Relaxed structures: amorphous SiO2/HfO2 with an oxide layer of 50% Ta and 50% Tm

Each slab has the added oxide between SiO2 below and HfO2 above. Learned potentials melted, quenched and relaxed it. DFT then relaxed only its middle, for up to 12 steps.

A slab (Hf24O112Si24Ta4Tm4), relaxed in r2SCAN:
168
Lattice="10.5 0 0 0 10.5 0 0 0 29" pbc="T T F"
O 8.124 0.929 5.023
O 9.106 3.44 5.224
O 7.974 6.078 5.167
O 7.489 8.835 5.24
O 5.513 0.102 5.336
O 0.269 1.223 5.295
Si 9.298 1.867 5.661
Si 7.098 10.354 5.685
O 2.879 0.58 5.835
O 4.642 2.486 5.928
Si 8.251 4.642 5.946
Si 7.268 7.373 5.921
O 5.643 7.14 5.96
O 6.774 4.021 6.145
O 1.047 9.253 6.1
Si 1.318 0.357 6.216
Si 4.408 0.924 6.22
O 4.247 4.987 6.182
O 2.831 7.26 6.279
Si 5.257 3.793 6.614
Si 4.265 6.544 6.603
Si 1.547 7.996 7.006
O 7.22 0.104 7.297
O 9.171 1.807 7.281
O 9.016 5.047 7.335
O 0.276 7.023 7.289
O 8.074 7.434 7.354
O 4.71 0.629 7.81
O 1.049 0.831 7.753
Si 9.333 6.546 7.909
O 5.75 8.758 8.113
O 5.366 3.629 8.227
O 4.401 6.579 8.225
Si 10.263 1.562 8.434
O 2.059 8.61 8.414
Si 6.03 10.327 8.35
O 2.837 3.448 8.787
O 0.233 2.943 9.093
Si 5.165 7.7 9.201
Si 4.318 3.704 9.436
O 9.146 6.566 9.501
O 9.804 0.525 9.608
O 6.254 0.27 9.882
Si 1.637 3.089 9.854
Si 2.314 8.334 9.98
O 6.538 7.327 10.057
O 3.977 8.401 10.111
O 4.92 2.571 10.386
O 4.056 5.006 10.418
O 2.028 6.837 10.527
Si 8.14 7.375 10.508
O 8.86 8.84 10.623
O 2.011 1.769 10.717
O 1.129 9.254 10.671
O 1.485 4.351 10.838
Si 10.101 9.908 10.751
Si 5.487 1.198 10.973
Si 2.628 5.45 11.092
O 4.182 0.493 11.628
O 8.216 6.626 11.935
Si 2.899 1.441 12.063
O 6.564 1.564 12.114
O 9.977 0.087 12.239
O 2.794 5.551 12.71
O 3.364 2.768 12.797
O 2.044 0.552 13.084
O 0.121 6.672 13.153
Si 9.059 6.231 13.254
O 3.282 8.243 13.417
Si 6.442 1.888 13.683
O 8.707 4.708 13.703
Ta 0.361 0.154 13.933
Ta 2.082 6.966 13.883
O 5.905 3.358 14.124
O 7.974 2.025 14.336
Tm 3.852 4.079 14.294
O 1.024 8.96 14.255
O 5.814 0.632 14.505
O 8.422 7.09 14.542
O 5.694 7.615 14.641
Tm 4.458 9.331 14.892
O 3.31 6.023 15.13
O 9.345 10.153 15.108
O 0.716 1.614 15.186
Ta 7.917 3.834 15.24
O 1.034 6.545 15.522
Tm 10.082 8.045 15.517
O 6.8 5.278 15.85
Ta 6.913 7.28 15.939
Tm 7.527 0.487 15.976
O 2.793 3.217 15.954
Si 1.85 1.941 16.308
O 9.402 3.934 16.331
O 3.128 8.42 16.308
O 6.229 9.256 16.441
O 2.71 0.583 16.581
O 6.996 2.657 16.704
O 8.504 8.198 16.903
Hf 2.438 6.565 16.972
O 0.713 8.121 17.564
O 1.178 2.497 17.783
O 6.287 7.02 17.779
O 1.217 5.124 17.946
O 4.149 5.222 17.852
Hf 2.505 9.504 17.933
O 7.979 0.035 18.112
Hf 6.07 3.863 18.078
O 0.682 0.003 18.174
O 4.402 2.607 18.208
O 7.919 4.816 18.238
Hf 9.898 4.2 18.328
Hf 9.632 9.136 18.414
O 4.545 10.078 18.363
Hf 2.75 3.798 18.533
Hf 6.317 9.013 18.583
O 3.075 7.605 18.728
O 9.618 2.47 19.402
O 6.46 2.478 19.501
O 8.349 8.103 19.461
Hf 4.406 1.147 19.65
Hf 0.895 1.268 19.686
Hf 7.697 6.255 19.707
Hf 4.353 6.406 19.685
Hf 7.965 1.256 19.775
O 2.605 2.351 19.961
O 5.99 5.055 19.989
O 2.587 10.376 19.975
O 9.496 5.241 20.057
O 5.853 7.73 20.071
O 2.906 4.996 20.151
O 9.653 10.412 20.163
O 6.244 10.477 20.155
O 0.864 1.028 21.796
O 4.364 1.036 21.792
O 7.864 1.036 21.794
O 0.868 6.278 21.799
O 4.365 6.287 21.797
O 7.863 6.288 21.8
O 0.866 3.753 21.99
O 4.365 3.761 21.993
O 7.868 3.762 21.988
O 0.864 9.002 21.981
O 4.365 9.009 21.995
O 7.864 9.009 21.993
Hf 2.615 4.874 22.282
Hf 6.116 4.878 22.278
Hf 9.618 4.876 22.281
Hf 2.614 10.123 22.274
Hf 6.114 10.126 22.28
Hf 9.615 10.125 22.275
Hf 0.864 2.285 23.381
Hf 4.364 2.288 23.378
Hf 7.865 2.292 23.377
Hf 0.865 7.54 23.379
Hf 4.364 7.538 23.384
Hf 7.864 7.541 23.384
O 2.613 0.993 23.746
O 6.112 0.998 23.749
O 9.613 0.995 23.748
O 2.613 3.435 23.81
O 6.117 3.438 23.802
O 9.615 3.437 23.807
O 2.617 6.245 23.754
O 6.113 6.247 23.752
O 9.615 6.247 23.753
O 2.61 8.687 23.805
O 6.115 8.689 23.811
O 9.618 8.69 23.804

A slab (Hf24O112Si24Ta4Tm4), relaxed in r2SCAN:
168
Lattice="10.5 0 0 0 10.5 0 0 0 29" pbc="T T F"
O 7.371 4.934 5.14
O 4.651 5.591 5.112
O 2.756 3.813 5.348
O 6.246 7.569 5.326
O 1.428 1.684 5.387
O 9.384 2.866 5.382
Si 6.162 5.963 5.629
O 9.777 0.232 5.651
O 4.251 1.66 5.814
Si 3.29 5.213 5.93
O 2.093 6.323 5.943
Si 10.389 1.69 5.955
Si 2.782 2.344 6.036
O 6.855 2.518 5.991
Si 8.045 3.649 5.968
O 6.211 10.37 5.952
O 8.3 8.687 6.1
O 0.492 8.458 6.29
Si 6.706 8.83 6.272
Si 5.757 1.38 6.427
Si 9.676 9.382 6.535
Si 1.117 7.121 6.981
O 6.214 5.723 7.234
O 8.59 4.231 7.408
O 3.717 4.89 7.461
O 10.267 6.33 7.467
O 10.495 1.789 7.587
O 2.528 2.356 7.654
O 6.161 8.542 7.769
O 5.701 1.542 8.04
O 9.468 9.701 8.106
Si 9.78 4.975 8.233
O 0.676 4.146 8.272
Si 5.046 5.304 8.266
O 2.06 7.514 8.252
Si 1.121 2.605 8.428
O 5.533 4.042 9.118
O 4.765 6.627 9.14
Si 5.594 8.011 9.155
Si 5.771 2.467 9.351
Si 9.943 9.823 9.641
O 9.29 5.104 9.78
Si 1.572 7.799 9.814
O 4.641 9.166 9.763
O 0.976 9.327 9.755
O 7.298 2.327 9.877
O 1.547 2.466 9.979
O 9.525 0.786 10.243
O 6.822 7.733 10.162
O 4.637 1.944 10.367
O 0.68 6.616 10.448
O 9.194 8.704 10.543
O 7.15 10.335 10.639
Si 8.023 1.214 10.785
O 2.726 7.913 10.963
Si 7.66 8.831 10.967
Si 10.191 5.476 11.1
Si 2.055 3.456 11.203
O 3.02 4.737 11.162
Si 3.907 9.019 11.19
O 0.593 4.127 11.676
O 3.503 10.456 11.744
Si 4.09 1.475 11.816
O 2.769 2.36 12.21
O 8.001 1.769 12.285
O 4.762 8.193 12.278
O 9.444 5.749 12.467
O 7.491 8.619 12.546
O 5.339 1.58 12.822
Tm 3.27 6.037 12.826
Ta 6.836 2.536 13.712
Ta 6.118 8.15 13.725
O 1.615 7.022 13.791
Tm 10.376 4.416 13.933
O 5.428 6.427 13.856
O 5.722 3.956 14.032
O 2.305 4.399 14.081
O 8.565 3.197 14.336
O 5.242 9.561 14.593
O 7.576 7.825 15.025
O 3.886 1.543 15.324
O 6.808 1.464 15.279
O 0.505 2.578 15.297
Hf 2.466 2.983 15.472
Hf 5.377 5.332 15.61
O 3.588 6.641 15.629
Ta 1.742 6.804 15.62
O 9.397 9.954 15.714
O 0.426 5.397 15.825
Tm 9.119 1.738 15.893
Ta 5.173 0.392 15.997
Si 8.216 8.889 16.052
O 7.074 4.68 16.249
O 3.974 4.121 16.289
O 1.086 8.329 16.494
O 6.851 9.68 16.523
O 3.867 9.975 17.046
O 8.954 3.048 17.636
O 2.075 3.203 17.601
O 8.661 8.363 17.558
O 1.415 0.601 17.746
Hf 0.149 9.622 17.715
O 5.345 6.081 17.764
O 5.808 0.934 17.87
Tm 0.22 4.491 17.883
O 2.032 5.873 17.914
O 8.949 5.716 18.038
O 8.921 0.43 18.058
Hf 7.398 4.396 18.148
O 5.497 3.62 18.334
Hf 3.655 4.458 18.287
Hf 7.172 9.781 18.538
Si 3.831 9.67 18.628
O 5.244 8.902 18.905
O 2.697 8.632 19.003
O 0.139 8.22 19.231
Hf 1.824 1.77 19.344
Hf 9.097 1.851 19.523
Hf 5.523 2.048 19.548
O 0.26 3.01 19.54
Hf 5.596 6.963 19.513
Hf 9.005 7.033 19.47
Hf 1.81 6.988 19.554
O 3.732 0.412 19.713
O 3.559 2.958 19.695
O 7.397 2.967 19.724
O 7.357 8.18 19.759
O 7.151 5.68 19.921
O 3.738 5.912 19.941
O 0.211 0.478 20.028
O 0.197 5.75 19.983
O 7.16 0.527 20.067
O 1.959 1.629 21.643
O 5.453 1.628 21.637
O 8.962 1.631 21.635
O 1.959 6.878 21.639
O 5.457 6.879 21.639
O 8.96 6.882 21.637
O 1.957 4.356 21.833
O 5.454 4.357 21.828
O 8.956 4.359 21.83
O 1.96 9.604 21.831
O 5.455 9.607 21.835
O 8.959 9.611 21.831
Hf 0.21 0.227 22.124
Hf 3.707 0.225 22.128
Hf 7.207 0.224 22.122
Hf 0.206 5.476 22.123
Hf 3.706 5.476 22.124
Hf 7.206 5.476 22.122
Hf 1.957 2.892 23.225
Hf 5.455 2.89 23.218
Hf 8.957 2.889 23.218
Hf 1.957 8.14 23.222
Hf 5.457 8.14 23.223
Hf 8.958 8.143 23.219
O 0.207 1.601 23.594
O 3.708 1.602 23.597
O 7.208 1.601 23.588
O 0.204 4.042 23.648
O 7.204 4.04 23.644
O 0.207 6.853 23.591
O 3.706 6.851 23.594
O 7.208 6.851 23.591
O 0.208 9.294 23.649
O 7.207 9.292 23.648
O 3.707 4.043 23.65
O 3.706 9.292 23.655

A slab (Hf24O112Si24Ta4Tm4), relaxed in r2SCAN:
168
Lattice="10.5 0 0 0 10.5 0 0 0 30" pbc="T T F"
O 0.847 8.879 5.393
O 0.932 1.259 5.609
O 0.265 6.257 5.72
O 2.784 7.264 5.735
Si 1.23 7.497 6.163
Si 0.783 10.255 6.244
O 1.045 3.868 6.314
O 5.348 8.243 6.345
O 8.918 4.305 6.382
O 4.71 5.647 6.473
Si 10.377 4.962 6.627
Si 4.135 7.156 6.592
Si 1.398 2.364 6.738
O 9.794 10.191 6.84
O 8.168 1.87 6.964
O 2.973 2.084 7.039
O 4.761 0.127 7.13
O 6.418 3.913 7.16
Si 7.937 3.423 7.337
O 7.31 9.97 7.345
O 2.071 10.156 7.262
Si 5.804 9.42 7.413
Si 8.584 0.428 7.587
Si 3.33 0.616 7.669
Si 5.347 4.935 7.789
O 1.03 7.616 7.793
O 0.608 2.029 8.119
O 10.328 5.417 8.189
O 3.703 7.353 8.151
O 4.253 4.157 8.698
O 5.888 6.121 8.811
O 8.192 3.64 8.911
O 5.713 8.797 8.917
Si 0.256 6.779 8.958
O 9.165 0.664 9.109
Si 4.938 7.411 9.208
O 3.46 0.611 9.276
Si 10.479 1.564 9.549
O 1.783 5.737 9.513
Si 2.897 4.546 9.69
O 2.362 3.015 9.913
O 9.944 7.488 10.097
Si 2.692 1.491 10.43
O 1.138 0.859 10.479
O 9.984 2.797 10.477
Si 8.535 3.516 10.468
O 4.483 7.391 10.711
O 8.514 4.99 11.095
O 3.464 4.864 11.212
O 7.528 2.669 11.428
Si 9.904 7.936 11.703
O 3.476 1.464 11.838
O 9.085 9.361 11.799
O 6.485 8.656 11.958
O 6.306 6.172 12.117
Si 5.356 7.505 12.071
O 0.904 7.989 12.223
Si 7.858 5.732 12.384
O 8.914 6.955 12.545
O 7.013 0.458 12.597
Si 7.683 9.467 12.629
Si 7.788 1.908 12.853
Ta 3.069 4.342 12.951
O 4.214 7.932 13.095
O 9.294 1.687 13.22
O 1.672 3.223 13.316
Tm 4.878 1.306 13.509
O 4.696 3.611 13.546
Tm 0.747 1.314 13.728
O 7.76 4.775 13.683
Hf 2.288 7.93 13.717
O 2.1 10.037 13.871
O 6.752 2.392 14.026
O 2.905 5.844 13.986
O 7.968 9.075 14.174
Ta 6.174 4.308 14.762
O 5.66 6.037 14.783
O 0.746 7.059 14.821
O 5.081 10.094 15.199
O 3.766 1.68 15.267
O 10.098 10.07 15.522
O 3.167 8.292 15.582
Si 8.798 9.134 15.56
Hf 2.924 10.352 15.644
O 1.346 1.489 15.76
O 9.696 4.78 16.102
O 4.752 4.162 16.207
Tm 3.976 6.335 16.182
O 8.996 7.656 16.212
O 9.223 2.146 16.291
Ta 0.426 6.244 16.42
O 7.226 3.921 16.463
O 1.957 5.108 16.504
O 7.739 9.869 16.643
Tm 2.746 3.017 16.741
Si 8.838 3.607 16.797
Ta 5.887 9.509 16.767
O 6.004 7.677 16.89
Hf 10.442 0.854 17.189
O 1.931 10.191 17.378
O 1.391 7.57 17.45
Hf 7.864 7.202 17.949
Hf 5.796 4.206 18.113
O 1.039 2.255 18.235
O 4.811 9.943 18.204
O 4.26 2.72 18.258
O 4.333 5.684 18.276
O 9.736 6.339 18.277
Si 1.427 8.929 18.277
O 8.973 3.631 18.409
O 10.405 9.518 18.474
O 7.038 5.645 18.656
O 8.694 0.872 18.947
O 7.762 8.592 19.3
O 6.608 2.799 19.482
O 2.296 8.85 19.594
O 1.761 6.132 19.783
Hf 8.513 2.537 19.952
Hf 10.423 5.981 20.081
Hf 9.22 9.637 20.125
O 2.845 1.017 20.182
Hf 1.378 2.35 20.189
Hf 4.467 2.438 20.202
O 2.705 3.771 20.223
Hf 3.675 5.85 20.173
Hf 4.016 9.616 20.17
O 4.645 7.718 20.609
O 10.29 3.976 20.658
O 5.07 4.391 20.657
O 10.176 7.874 20.713
O 5.285 0.645 20.752
O 10.342 0.918 20.753
O 3.756 2.508 22.332
O 9.003 2.506 22.328
O 3.751 6 22.334
O 9 6 22.335
O 3.754 9.499 22.335
O 9.002 9.497 22.333
O 1.028 2.503 22.528
O 6.28 2.501 22.524
O 1.026 6.002 22.537
O 6.277 6 22.531
O 1.028 9.499 22.531
O 6.278 9.5 22.528
Hf 5.166 0.752 22.817
Hf 10.416 0.751 22.815
Hf 5.163 4.251 22.816
Hf 10.413 4.251 22.821
Hf 5.163 7.749 22.818
Hf 10.414 7.751 22.824
Hf 2.501 2.502 23.916
Hf 7.75 2.502 23.912
Hf 2.499 6 23.92
Hf 7.748 6 23.919
Hf 2.499 9.499 23.919
Hf 7.748 9.499 23.916
O 1.353 0.752 24.342
O 3.794 0.753 24.287
O 6.603 0.753 24.341
O 9.042 0.754 24.282
O 1.351 4.249 24.348
O 6.601 4.25 24.341
O 9.042 4.25 24.292
O 3.791 4.251 24.29
O 3.791 7.75 24.289
O 6.6 7.752 24.344
O 9.041 7.751 24.294
O 1.351 7.753 24.351
